Relaxed point defects in NaRhS2 (R-3m)

Each is one defect in a periodic cell, named by the atoms that it adds and removes. Nearby atoms may have rearranged, and its site needn't be the most stable one. Unless it was free, the lattice is the bulk crystal's, which may come from another functional.

One interstitial H atom (HNa12Rh12S24, charge +1), loosely relaxed in r2SCAN:
49
Lattice="-7.2175 2.0835 -6.2566 -1.8044 -7.2923 -6.2566 -9.0219 1.0418 6.2566" pbc="T T T"
Rh -9.02 -3.094 -9.375
S -9.021 -5.21 -8.347
S -5.402 -5.216 -8.172
S -10.825 -2.083 -8.18
S -7.219 -2.071 -8.173
H -9.012 -5.205 -6.946
Na -14.454 -4.164 -6.265
Na -12.638 -1.047 -6.252
Na -9.021 -1.039 -6.255
Na -10.98 -4.082 -6.185
Na -7.058 -4.071 -6.182
S -7.225 -6.248 -4.342
S -3.617 -6.244 -4.334
S -16.225 -3.118 -4.325
S -12.656 -3.113 -4.305
S -9.023 -3.136 -4.343
S -5.386 -3.112 -4.302
S -10.823 0 -4.318
S -7.214 -0.013 -4.332
Rh -12.626 -5.209 -3.132
Rh -9.02 -5.208 -3.136
Rh -5.413 -5.206 -3.13
Rh -14.438 -2.085 -3.102
Rh -10.829 -2.086 -3.133
Rh -7.215 -2.089 -3.131
Rh -3.592 -2.075 -3.117
Rh -12.633 1.038 -3.133
Rh -9.052 1.024 -3.125
Rh -5.383 1.027 -3.118
S -10.821 -4.168 -1.946
S -7.214 -4.167 -1.941
S -9.022 -1.05 -1.936
S -12.621 -1.038 -1.926
S -5.413 -1.043 -1.925
S -1.785 -1.031 -1.93
S -14.431 2.088 -1.946
S -10.833 2.087 -1.935
Na -12.599 -3.124 -0.011
Na -9.028 -3.148 -0.013
Na -14.417 0.023 -0.009
Na -10.825 0 -0.004
Na -3.609 -0.002 -0.001
Na -7.222 -0.18 0.074
S -10.826 -2.09 1.948
S -12.635 1.042 1.948
S -9.018 1.043 1.912
S -7.22 -2.114 1.951
Rh -9.018 -1.038 3.125
Na -9.018 1.04 6.249

One interstitial H atom (HNa12Rh12S24, charge -1), relaxed in r2SCAN:
49
Lattice="-7.2175 2.0835 -6.2566 -1.8044 -7.2923 -6.2566 -9.0219 1.0418 6.2566" pbc="T T T"
Rh -9.088 -3.08 -9.332
S -5.429 -5.267 -8.253
S -7.227 -2.07 -8.159
S -10.892 -2.024 -8.175
S -9.313 -5.065 -7.981
Na -7.251 -4.199 -6.335
Na -3.649 -4.156 -6.29
Na -9.028 -1.045 -6.256
Na -1.829 -7.275 -6.249
Na -14.487 -4.186 -6.182
Na -10.97 -4.118 -6.154
Na -5.388 -0.992 -6.188
S -5.421 -3.118 -4.376
S -10.861 0.004 -4.36
S -7.242 -6.242 -4.343
S -3.645 -6.224 -4.312
S -16.337 -3.098 -4.278
S -12.671 -3.108 -4.329
S -9.034 -3.131 -4.342
S -7.288 0.066 -4.306
H -4.602 0.58 -4.095
Rh -12.592 -5.233 -3.187
Rh -7.216 -2.065 -3.173
Rh -3.569 -2.092 -3.201
Rh -9.027 -5.201 -3.124
Rh -5.443 -5.186 -3.139
Rh -14.467 -2.093 -3.131
Rh -10.843 -2.079 -3.149
Rh -12.658 1.048 -3.143
Rh -9.093 1.071 -3.112
Rh -5.588 1.13 -3.013
S -8.995 -1.065 -1.988
S -12.657 -1.04 -1.951
S -5.378 -0.999 -2.023
S -1.794 -1.048 -1.96
S -10.845 -4.15 -1.922
S -7.217 -4.135 -1.923
S -14.439 2.092 -1.917
S -10.899 2.122 -1.937
Na -10.631 -0.087 -0.255
Na -7.176 0.023 -0.086
Na -9.02 -3.158 -0.003
Na -5.447 -3.066 -0.032
Na -3.619 0.005 -0.038
S -12.158 0.792 1.606
S -10.796 -2.122 1.916
S -7.24 -2.09 1.91
S -8.965 1.025 1.926
Rh -9.016 -1.046 3.123

One interstitial H atom (HNa12Rh12S24, atomic moments summing to 0.8 μB), loosely relaxed in r2SCAN:
49
Lattice="-7.2175 2.0835 -6.2566 -1.8044 -7.2923 -6.2566 -9.0219 1.0418 6.2566" pbc="T T T"
Rh -9.075 -3.096 -9.365
S -5.42 -5.233 -8.205
S -7.242 -2.081 -8.18
S -10.869 -2.041 -8.188
S -9.191 -5.113 -8.101
Na -7.237 -4.183 -6.286
Na -3.643 -4.154 -6.274
Na -14.449 -4.108 -6.281
Na -5.452 -1.061 -6.284
Na -1.825 -7.278 -6.249
Na -10.913 -4.136 -6.193
Na -9.035 -1.04 -6.246
S -7.241 -6.242 -4.328
S -3.646 -6.23 -4.323
S -16.299 -3.113 -4.298
S -12.664 -3.118 -4.326
S -9.039 -3.126 -4.336
S -5.426 -3.11 -4.349
S -10.854 0.003 -4.341
S -7.258 0.04 -4.309
H -4.523 0.567 -4.348
Rh -12.612 -5.219 -3.152
Rh -7.227 -2.07 -3.153
Rh -3.597 -2.087 -3.158
Rh -9.032 -5.198 -3.125
Rh -5.44 -5.188 -3.134
Rh -14.462 -2.086 -3.127
Rh -10.844 -2.078 -3.139
Rh -12.655 1.045 -3.136
Rh -9.07 1.067 -3.12
Rh -5.538 1.103 -3.016
S -9.013 -1.049 -1.966
S -5.407 -1.026 -1.961
S -10.851 -4.156 -1.93
S -7.228 -4.137 -1.934
S -12.653 -1.04 -1.945
S -1.797 -1.046 -1.931
S -14.443 2.09 -1.921
S -10.872 2.113 -1.941
Na -10.702 -0.055 -0.195
Na -9.028 -3.133 -0.002
Na -5.442 -3.082 -0.006
Na -7.201 0.011 -0.034
Na -3.618 0 -0.01
S -12.316 0.869 1.726
S -10.82 -2.089 1.915
S -7.242 -2.086 1.924
S -8.999 1.031 1.932
Rh -9.028 -1.046 3.128
